Relaxed structures from a DFT study of SiF2 adsorbed on Si-terminated TaSi2(10-12)

They can include metastable forms and reference structures, such as a clean host or a free molecule. Learned potentials proposed many of the starting structures, and made any amorphous part.

A slab (F2Si61Ta27), relaxed in rev-vdW-DF2 with the first 45 atoms held:
90
Lattice="14.3049 0 0 -4.6427 10.6756 0 0 0 22.5" pbc="T T F"
Si 10.787 1.638 6
Si 6.519 2.264 6.038
Si -0.298 5.197 6
Si 9.74 5.822 6.038
Si 2.923 8.755 6
Si -1.344 9.381 6.038
Si 13.721 0.529 6.488
Si 2.636 4.087 6.488
Si 5.857 7.646 6.488
Ta 8.317 0.564 6.88
Si 4.068 1.101 6.86
Ta 11.538 4.123 6.88
Si 7.289 4.66 6.86
Ta 0.454 7.681 6.88
Si 10.509 8.218 6.86
Ta 0.257 3.004 7.31
Ta 3.478 6.563 7.31
Ta 6.698 10.121 7.31
Ta 1.67 0.107 7.74
Ta 4.891 3.665 7.74
Ta 8.112 7.224 7.74
Si 9.069 3.049 7.759
Si -2.015 6.607 7.759
Si 1.205 10.166 7.759
Si 12.182 1.921 8.132
Si 1.098 5.48 8.132
Si 4.319 9.038 8.132
Si 6.761 2.045 8.581
Si 2.493 2.671 8.62
Si 9.981 5.604 8.581
Si 5.714 6.229 8.62
Si -1.103 9.162 8.581
Si 8.935 9.788 8.62
Si 9.695 0.936 9.069
Si -1.389 4.494 9.069
Si 1.831 8.053 9.069
Si 0.042 1.508 9.442
Si 3.263 5.067 9.442
Si 6.483 8.625 9.442
Ta 4.291 0.971 9.461
Ta 7.512 4.53 9.461
Ta 10.733 8.088 9.461
Ta 10.536 3.411 9.891
Ta -0.548 6.97 9.891
Ta 2.672 10.528 9.891
Ta 11.947 0.516 10.302
Si 5.05 3.453 10.313
Ta 0.872 4.067 10.3
Si 8.266 7.004 10.313
Ta 4.085 7.627 10.298
Si -2.824 10.563 10.323
Si 8.173 2.322 10.698
Si 11.398 5.884 10.695
Si 0.325 9.439 10.692
Si 12.769 3.086 11.173
Si 1.683 6.641 11.172
Si 9.139 9.569 11.237
Si 4.912 10.2 11.17
Si 2.714 2.445 11.299
Si 5.925 6.019 11.261
Si 8.872 4.925 11.714
Si -2.22 8.473 11.713
Si 5.613 1.366 11.775
Ta 0.27 1.416 12.02
Ta 3.499 4.987 12.018
Ta 6.728 8.53 12.023
Si 10.405 1.923 12.205
Si -0.691 5.479 12.194
Si 2.561 9.027 12.187
Ta 3.327 0.189 12.435
Ta 6.559 3.791 12.389
Ta 9.768 7.349 12.392
Ta 7.905 0.915 12.846
Ta 11.132 4.478 12.838
Ta 0.048 8.024 12.838
Si 12.209 0.274 12.945
Si 1.099 3.83 12.946
Si 4.353 7.383 12.945
Si 7.37 6.227 13.248
Si -3.751 9.79 13.248
Si 4.18 2.821 13.3
Si 12.759 2.648 13.581
Si 8.876 3.314 13.611
Si 1.661 6.188 13.582
Si -2.21 6.864 13.621
Si 4.905 9.768 13.574
Si 1.056 10.357 13.614
Si 3.159 1.135 14.807
F 1.853 1.748 15.535
F 4.116 0.853 16.075

A slab (F2Si61Ta27), relaxed in rev-vdW-DF2 with the first 45 atoms held:
90
Lattice="14.3049 0 0 -4.6427 10.6756 0 0 0 22.5" pbc="T T F"
Si 10.787 1.638 6
Si 6.519 2.264 6.038
Si -0.298 5.197 6
Si 9.74 5.822 6.038
Si 2.923 8.755 6
Si -1.344 9.381 6.038
Si 13.721 0.529 6.488
Si 2.636 4.087 6.488
Si 5.857 7.646 6.488
Ta 8.317 0.564 6.88
Si 4.068 1.101 6.86
Ta 11.538 4.123 6.88
Si 7.289 4.66 6.86
Ta 0.454 7.681 6.88
Si 10.509 8.218 6.86
Ta 0.257 3.004 7.31
Ta 3.478 6.563 7.31
Ta 6.698 10.121 7.31
Ta 1.67 0.107 7.74
Ta 4.891 3.665 7.74
Ta 8.112 7.224 7.74
Si 9.069 3.049 7.759
Si -2.015 6.607 7.759
Si 1.205 10.166 7.759
Si 12.182 1.921 8.132
Si 1.098 5.48 8.132
Si 4.319 9.038 8.132
Si 6.761 2.045 8.581
Si 2.493 2.671 8.62
Si 9.981 5.604 8.581
Si 5.714 6.229 8.62
Si -1.103 9.162 8.581
Si 8.935 9.788 8.62
Si 9.695 0.936 9.069
Si -1.389 4.494 9.069
Si 1.831 8.053 9.069
Si 0.042 1.508 9.442
Si 3.263 5.067 9.442
Si 6.483 8.625 9.442
Ta 4.291 0.971 9.461
Ta 7.512 4.53 9.461
Ta 10.733 8.088 9.461
Ta 10.536 3.411 9.891
Ta -0.548 6.97 9.891
Ta 2.672 10.528 9.891
Ta 11.951 0.516 10.304
Si 5.04 3.441 10.307
Ta 0.864 4.077 10.301
Si 8.269 7.004 10.308
Ta 4.084 7.634 10.304
Si -2.812 10.567 10.309
Si 8.173 2.315 10.694
Si 11.4 5.896 10.698
Si 0.31 9.445 10.697
Si 12.786 3.079 11.145
Si 5.92 6.023 11.24
Si 1.694 6.642 11.172
Si 4.912 10.197 11.177
Si 2.703 2.465 11.262
Si 9.142 9.583 11.259
Si 5.646 1.365 11.72
Si 8.888 4.919 11.713
Si -2.209 8.495 11.699
Ta 0.289 1.405 12.027
Ta 3.512 4.972 12.025
Ta 6.73 8.531 12.023
Si 10.397 1.925 12.204
Si -0.682 5.49 12.201
Si 2.536 9.035 12.207
Ta 3.325 0.238 12.384
Ta 6.538 3.803 12.374
Ta 9.766 7.36 12.38
Ta 7.91 0.899 12.842
Ta 0.044 8.027 12.842
Si 1.13 3.833 12.938
Ta 11.167 4.484 12.875
Si 12.195 0.246 12.955
Si 4.353 7.372 12.95
Si 4.15 2.673 13.243
Si 7.357 6.246 13.218
Si -3.713 9.783 13.24
Si 12.767 2.599 13.519
Si 8.779 3.265 13.589
Si 1.682 6.207 13.578
Si -2.218 6.912 13.623
Si 4.872 9.731 13.579
Si 0.994 10.426 13.615
Si 10.46 4.485 15.27
F 9.662 5.605 16.099
F 10.77 3.386 16.401

A slab (F2Si61Ta27), relaxed in rev-vdW-DF2 with the first 45 atoms held:
90
Lattice="14.3049 0 0 -4.6427 10.6756 0 0 0 22.5" pbc="T T F"
Si 10.787 1.638 6
Si 6.519 2.264 6.038
Si -0.298 5.197 6
Si 9.74 5.822 6.038
Si 2.923 8.755 6
Si -1.344 9.381 6.038
Si 13.721 0.529 6.488
Si 2.636 4.087 6.488
Si 5.857 7.646 6.488
Ta 8.317 0.564 6.88
Si 4.068 1.101 6.86
Ta 11.538 4.123 6.88
Si 7.289 4.66 6.86
Ta 0.454 7.681 6.88
Si 10.509 8.218 6.86
Ta 0.257 3.004 7.31
Ta 3.478 6.563 7.31
Ta 6.698 10.121 7.31
Ta 1.67 0.107 7.74
Ta 4.891 3.665 7.74
Ta 8.112 7.224 7.74
Si 9.069 3.049 7.759
Si -2.015 6.607 7.759
Si 1.205 10.166 7.759
Si 12.182 1.921 8.132
Si 1.098 5.48 8.132
Si 4.319 9.038 8.132
Si 6.761 2.045 8.581
Si 2.493 2.671 8.62
Si 9.981 5.604 8.581
Si 5.714 6.229 8.62
Si -1.103 9.162 8.581
Si 8.935 9.788 8.62
Si 9.695 0.936 9.069
Si -1.389 4.494 9.069
Si 1.831 8.053 9.069
Si 0.042 1.508 9.442
Si 3.263 5.067 9.442
Si 6.483 8.625 9.442
Ta 4.291 0.971 9.461
Ta 7.512 4.53 9.461
Ta 10.733 8.088 9.461
Ta 10.536 3.411 9.891
Ta -0.548 6.97 9.891
Ta 2.672 10.528 9.891
Ta 11.949 0.515 10.302
Si 5.038 3.453 10.322
Ta 0.862 4.075 10.297
Si 8.268 6.998 10.317
Ta 4.085 7.631 10.294
Si -2.82 10.558 10.311
Si 8.185 2.313 10.693
Si 11.403 5.883 10.697
Si 0.321 9.444 10.694
Si 2.698 2.453 11.228
Si 12.778 3.085 11.173
Si 1.685 6.641 11.17
Si 4.911 10.196 11.17
Si 5.898 6 11.251
Si 9.142 9.574 11.263
Si 5.633 1.382 11.738
Si 8.89 4.896 11.715
Si -2.212 8.473 11.708
Ta 0.291 1.41 12.021
Ta 3.487 4.971 12.02
Ta 6.72 8.531 12.027
Si 10.418 1.913 12.2
Si -0.675 5.479 12.207
Si 2.542 9.038 12.202
Ta 3.326 0.224 12.384
Ta 6.579 3.783 12.412
Ta 9.778 7.343 12.39
Ta 7.909 0.913 12.846
Ta 11.144 4.472 12.845
Ta 0.049 8.035 12.839
Si 12.215 0.267 12.947
Si 1.129 3.829 12.941
Si 4.326 7.376 12.944
Si 7.4 6.263 13.174
Si -3.696 9.789 13.24
Si 4.055 2.659 13.3
Si 12.769 2.636 13.576
Si 8.924 3.28 13.62
Si 1.68 6.212 13.577
Si -2.206 6.872 13.616
Si 4.889 9.755 13.577
Si 1.018 10.403 13.617
Si 5.695 3.836 14.79
F 4.874 5.009 15.535
F 6.206 2.976 16.052

A slab (F2Si61Ta27), relaxed in rev-vdW-DF2 with the first 45 atoms held:
90
Lattice="14.3049 0 0 -4.6427 10.6756 0 0 0 22.5" pbc="T T F"
Si 10.787 1.638 6
Si 6.519 2.264 6.038
Si -0.298 5.197 6
Si 9.74 5.822 6.038
Si 2.923 8.755 6
Si -1.344 9.381 6.038
Si 13.721 0.529 6.488
Si 2.636 4.087 6.488
Si 5.857 7.646 6.488
Ta 8.317 0.564 6.88
Si 4.068 1.101 6.86
Ta 11.538 4.123 6.88
Si 7.289 4.66 6.86
Ta 0.454 7.681 6.88
Si 10.509 8.218 6.86
Ta 0.257 3.004 7.31
Ta 3.478 6.563 7.31
Ta 6.698 10.121 7.31
Ta 1.67 0.107 7.74
Ta 4.891 3.665 7.74
Ta 8.112 7.224 7.74
Si 9.069 3.049 7.759
Si -2.015 6.607 7.759
Si 1.205 10.166 7.759
Si 12.182 1.921 8.132
Si 1.098 5.48 8.132
Si 4.319 9.038 8.132
Si 6.761 2.045 8.581
Si 2.493 2.671 8.62
Si 9.981 5.604 8.581
Si 5.714 6.229 8.62
Si -1.103 9.162 8.581
Si 8.935 9.788 8.62
Si 9.695 0.936 9.069
Si -1.389 4.494 9.069
Si 1.831 8.053 9.069
Si 0.042 1.508 9.442
Si 3.263 5.067 9.442
Si 6.483 8.625 9.442
Ta 4.291 0.971 9.461
Ta 7.512 4.53 9.461
Ta 10.733 8.088 9.461
Ta 10.536 3.411 9.891
Ta -0.548 6.97 9.891
Ta 2.672 10.528 9.891
Ta 11.951 0.516 10.304
Si 5.04 3.441 10.307
Ta 0.864 4.077 10.301
Si 8.269 7.004 10.309
Ta 4.084 7.634 10.304
Si -2.812 10.567 10.309
Si 8.173 2.315 10.694
Si 11.4 5.896 10.697
Si 0.31 9.445 10.696
Si 12.786 3.079 11.145
Si 5.921 6.023 11.24
Si 1.694 6.642 11.172
Si 4.912 10.197 11.177
Si 2.703 2.465 11.262
Si 9.142 9.583 11.259
Si 5.646 1.365 11.72
Si 8.888 4.919 11.714
Si -2.209 8.495 11.699
Ta 0.29 1.405 12.026
Ta 3.513 4.972 12.025
Ta 6.73 8.531 12.023
Si 10.396 1.925 12.204
Si -0.682 5.49 12.201
Si 2.537 9.035 12.207
Ta 3.325 0.238 12.383
Ta 6.538 3.802 12.374
Ta 9.766 7.36 12.38
Ta 7.91 0.899 12.842
Ta 0.044 8.027 12.842
Si 1.13 3.833 12.938
Ta 11.167 4.484 12.875
Si 4.353 7.372 12.95
Si 12.195 0.247 12.955
Si 4.151 2.672 13.243
Si 7.356 6.246 13.218
Si -3.713 9.783 13.239
Si 12.768 2.6 13.519
Si 8.778 3.264 13.591
Si 1.684 6.208 13.578
Si -2.218 6.912 13.623
Si 4.872 9.731 13.579
Si 0.994 10.426 13.615
Si 10.46 4.471 15.27
F 9.667 5.588 16.109
F 10.771 3.365 16.393

A slab (F2Si61Ta27), relaxed in rev-vdW-DF2 with the first 45 atoms held:
90
Lattice="14.3049 0 0 -4.6427 10.6756 0 0 0 22.5" pbc="T T F"
Si 10.787 1.638 6
Si 6.519 2.264 6.038
Si -0.298 5.197 6
Si 9.74 5.822 6.038
Si 2.923 8.755 6
Si -1.344 9.381 6.038
Si 13.721 0.529 6.488
Si 2.636 4.087 6.488
Si 5.857 7.646 6.488
Ta 8.317 0.564 6.88
Si 4.068 1.101 6.86
Ta 11.538 4.123 6.88
Si 7.289 4.66 6.86
Ta 0.454 7.681 6.88
Si 10.509 8.218 6.86
Ta 0.257 3.004 7.31
Ta 3.478 6.563 7.31
Ta 6.698 10.121 7.31
Ta 1.67 0.107 7.74
Ta 4.891 3.665 7.74
Ta 8.112 7.224 7.74
Si 9.069 3.049 7.759
Si -2.015 6.607 7.759
Si 1.205 10.166 7.759
Si 12.182 1.921 8.132
Si 1.098 5.48 8.132
Si 4.319 9.038 8.132
Si 6.761 2.045 8.581
Si 2.493 2.671 8.62
Si 9.981 5.604 8.581
Si 5.714 6.229 8.62
Si -1.103 9.162 8.581
Si 8.935 9.788 8.62
Si 9.695 0.936 9.069
Si -1.389 4.494 9.069
Si 1.831 8.053 9.069
Si 0.042 1.508 9.442
Si 3.263 5.067 9.442
Si 6.483 8.625 9.442
Ta 4.291 0.971 9.461
Ta 7.512 4.53 9.461
Ta 10.733 8.088 9.461
Ta 10.536 3.411 9.891
Ta -0.548 6.97 9.891
Ta 2.672 10.528 9.891
Ta 11.939 0.503 10.304
Si 5.061 3.449 10.307
Ta 0.869 4.066 10.306
Si 8.258 6.997 10.309
Ta 4.081 7.626 10.293
Si -2.814 10.566 10.36
Si 8.176 2.326 10.695
Si 11.409 5.882 10.693
Si 0.332 9.438 10.691
Si 9.2 9.572 11.111
Si 2.75 2.452 11.178
Si 12.789 3.07 11.191
Si 1.687 6.635 11.169
Si 4.915 10.181 11.164
Si 5.925 6.025 11.264
Si 5.652 1.353 11.747
Si 8.865 4.913 11.716
Si -2.226 8.48 11.722
Ta 3.504 4.97 12.023
Ta 6.758 8.531 12.045
Ta 0.291 1.373 12.121
Si 10.377 1.951 12.178
Si -0.702 5.479 12.21
Si 2.555 9.028 12.184
Ta 3.401 0.236 12.383
Ta 6.54 3.79 12.39
Ta 9.752 7.324 12.38
Ta 7.925 0.914 12.838
Ta 11.136 4.466 12.83
Ta 0.057 8.034 12.833
Si 12.164 0.283 12.943
Si 1.138 3.894 12.917
Si 4.367 7.405 12.936
Si 4.069 2.706 13.247
Si 7.367 6.195 13.257
Si 9.605 9.663 13.453
Si 12.694 2.612 13.62
Si 8.859 3.31 13.616
Si 1.708 6.24 13.594
Si -2.206 6.852 13.626
Si 4.949 9.801 13.574
Si 1.082 10.373 13.628
Si 1.884 1.531 14.165
F 2.574 0.046 14.661
F 1.595 2.139 15.631
